Relaxed structures: Fm-3m InTe(100) on Fm-3m KCl(100)

1 cell of InTe(100) on 1 of KCl(100), with [01-1] along [011]; the film is strained by +0.7% and +0.7% in the plane and −0.2% along its normal. The learned potential PET-MAD placed the film on the substrate, for up to three pairs of terminations. DFT then relaxed up to 6 Å on each side of the interface, with the rest of the substrate held and the rest of the film rigid, and the same atoms of each slab alone.

The interface (6 Cl, 4 In, 6 K and 4 Te atoms), relaxed in r2SCAN+rVV10:
20
Lattice="4.4126 0 0 0 4.4126 0 0 0 43.2" pbc="T T F"
Cl 4.41 0.002 7.349
K 2.205 2.208 7.375
K 0.007 0.005 10.467
Cl 2.209 2.209 10.468
Cl 0 0 13.592
K 2.206 2.206 13.592
K 0 0 16.712
Cl 2.206 2.206 16.712
Cl 4.401 0.002 19.803
K 2.195 2.208 19.838
K 4.402 0.003 22.868
Cl 2.193 2.21 22.993
Te 4.357 0.009 26.293
In 2.153 2.215 26.428
In 4.354 0.009 29.404
Te 2.148 2.215 29.576
Te 4.356 0.012 32.76
In 2.152 2.216 32.935
In 4.354 0.005 35.77
Te 2.148 2.216 36.036

The strained slab of Fm-3m InTe(100) alone (4 In and 4 Te atoms), relaxed in r2SCAN+rVV10:
8
Lattice="4.4126 0 0 0 4.4126 0 0 0 23.04" pbc="T T F"
Te 4.364 0.009 6.536
In 2.157 2.215 6.849
In 4.36 0.004 9.635
Te 2.153 2.21 9.89
Te 4.357 0.01 13.052
In 2.153 2.215 13.227
In 4.355 0.004 16.062
Te 2.148 2.215 16.328
